Relaxed surfaces of Ta5W2 (I4/mmm)

Miller indices refer to the conventional cell with roughly a = 3.3 Å, c = 22.9 Å. A slab's termination, or an adsorbate's site, needn't be the most stable one. Unless it was free, the lattice is the bulk crystal's, which may come from another functional.

A (110) slab (25 Ta and 10 W atoms), relaxed in r2SCAN:
35
Lattice="4.594 0 0 -2.297 11.5083 0 0 0 24.0881" pbc="T T F"
Ta 0 0 7.536
Ta 2.297 1.758 7.535
W 0 3.309 7.541
Ta 2.297 4.856 7.533
Ta 0 6.653 7.533
W 2.297 8.2 7.541
Ta 0 9.75 7.535
Ta 2.297 0 9.728
W 2.297 3.301 9.748
W 0 8.207 9.748
Ta 0 1.707 9.756
Ta 0 4.894 9.759
Ta 2.297 6.614 9.759
Ta 2.297 9.801 9.756
Ta 0 0 12.044
Ta 2.297 1.709 12.044
W 0 3.299 12.044
Ta 2.297 4.886 12.044
Ta 0 6.622 12.044
W 2.297 8.209 12.044
Ta 0 9.8 12.044
Ta 0 1.707 14.332
W 2.297 3.301 14.34
Ta 0 4.894 14.329
Ta 2.297 6.614 14.329
W 0 8.207 14.34
Ta 2.297 9.801 14.332
Ta 2.297 0 14.36
W 0 3.309 16.547
W 2.297 8.2 16.547
Ta 0 0 16.552
Ta 2.297 1.758 16.553
Ta 2.297 4.856 16.555
Ta 0 6.653 16.555
Ta 0 9.75 16.553

A (107) slab (25 Ta and 10 W atoms), relaxed in r2SCAN:
35
Lattice="3.2485 0 0 -1.6242 16.1775 0 0 0 24.2513" pbc="T T F"
Ta 0 6.938 7.54
Ta 1.624 9.333 7.538
Ta 0 16.168 7.542
Ta 0 2.467 7.619
W 1.625 4.732 7.618
Ta 0 11.722 7.616
W 1.624 14.015 7.631
W 1.624 2.417 9.804
Ta 0 4.696 9.8
Ta 1.624 7.051 9.815
Ta 0 9.408 9.838
W 1.624 11.675 9.808
Ta 0 13.954 9.812
Ta 0 0.136 9.851
W 1.624 0.131 12.131
Ta 0 2.384 12.084
Ta 1.624 4.762 12.126
W 1.624 9.394 12.12
Ta 0 11.656 12.08
Ta 0 7.141 12.168
Ta 1.624 14.046 12.171
Ta 0 0.116 14.414
Ta 1.624 2.474 14.437
W 1.624 7.107 14.447
Ta 0 9.388 14.401
Ta 1.624 11.747 14.439
W 0 14.027 14.443
Ta 0 4.828 14.452
W 1.624 4.792 16.633
Ta 0 7.057 16.632
W 0 11.687 16.62
Ta 1.624 13.98 16.636
Ta 1.625 0.191 16.713
Ta 0 2.586 16.712
Ta 1.625 9.534 16.709

A (001) slab (5 Ta and 2 W atoms), relaxed in r2SCAN with the first 3 atoms held:
7
Lattice="3.2485 0 0 0 3.2485 0 0 0 24.6876" pbc="T T F"
W 0 0 10.751
Ta 1.624 1.624 12.333
Ta 0 0 14.076
Ta 0 0 7.56
Ta 1.624 1.624 9.148
W 1.624 1.624 15.704
Ta 0 0 17.112

A (105) slab (40 Ta and 16 W atoms), relaxed in r2SCAN:
56
Lattice="3.2485 0 0 0 28.1705 0 0 0 25.5166" pbc="T T F"
Ta 0 28.025 7.715
Ta 0 11.541 7.874
Ta 1.624 25.774 7.97
W 1.624 9.513 8.241
W 0 23.603 8.407
Ta 0 7.274 8.63
Ta 1.624 21.432 8.754
Ta 1.624 4.888 8.951
Ta 0 19.051 9.047
W 0 2.765 9.391
W 1.624 16.929 9.398
Ta 0 14.711 9.666
Ta 1.624 0.469 9.8
Ta 1.624 12.242 9.964
Ta 0 26.297 10.195
Ta 0 9.882 10.415
Ta 1.624 23.958 10.585
W 1.624 7.613 10.805
W 0 21.737 10.967
Ta 0 5.385 11.221
Ta 1.624 19.514 11.332
Ta 1.624 3.068 11.588
Ta 0 17.169 11.591
W 1.624 14.939 11.888
W 0 0.839 12.042
Ta 0 12.705 12.282
Ta 1.624 26.776 12.484
Ta 1.624 10.344 12.673
Ta 0 24.419 12.843
Ta 0 7.987 13.032
Ta 1.624 22.058 13.234
W 1.624 5.754 13.475
W 0 19.825 13.629
Ta 0 3.525 13.929
Ta 1.624 17.595 13.926
Ta 0 15.25 14.185
Ta 1.624 1.208 14.295
W 1.624 13.027 14.549
W 0 27.151 14.711
Ta 0 10.806 14.931
Ta 1.624 24.881 15.102
Ta 1.624 8.467 15.322
Ta 0 22.522 15.553
Ta 0 6.124 15.717
Ta 1.624 20.053 15.85
W 1.624 3.828 16.126
W 0 17.835 16.118
Ta 1.624 15.713 16.47
Ta 0 1.705 16.565
Ta 0 13.332 16.762
Ta 1.624 27.489 16.887
W 1.624 11.161 17.11
W 0 25.251 17.275
Ta 0 8.99 17.546
Ta 1.624 23.223 17.642
Ta 1.624 6.739 17.801

A (112) slab (25 Ta and 10 W atoms), relaxed in r2SCAN with the first 13 atoms held:
35
Lattice="4.594 0 0 0 11.7353 0 0 0 25.8262" pbc="T T F"
Ta 2.297 6.048 10.999
W 0 7.599 11.309
Ta 2.297 9.149 11.618
Ta 0 10.836 11.955
Ta 2.297 0.788 12.292
W 0 2.337 12.601
Ta 2.297 3.889 12.911
Ta 0 5.598 13.252
W 2.297 7.15 13.562
Ta 0 8.699 13.871
Ta 2.297 10.386 14.208
Ta 0 0.339 14.545
W 2.297 1.888 14.854
Ta 0 0.096 7.722
Ta 2.297 1.835 7.918
W 0 3.282 8.201
Ta 2.297 4.824 8.48
Ta 0 6.526 8.809
W 2.297 8.017 9.097
Ta 0 9.542 9.4
Ta 2.297 11.253 9.531
Ta 0 1.234 10.081
W 2.297 2.807 10.363
Ta 0 4.363 10.67
Ta 0 3.449 15.152
Ta 2.297 5.138 15.474
W 0 6.692 15.778
Ta 2.297 8.29 16.187
Ta 0 9.992 16.424
Ta 2.297 11.675 16.755
W 0 1.448 17.032
Ta 2.297 2.935 17.327
Ta 0 4.704 17.675
W 2.297 6.146 17.918
Ta 0 7.662 18.127
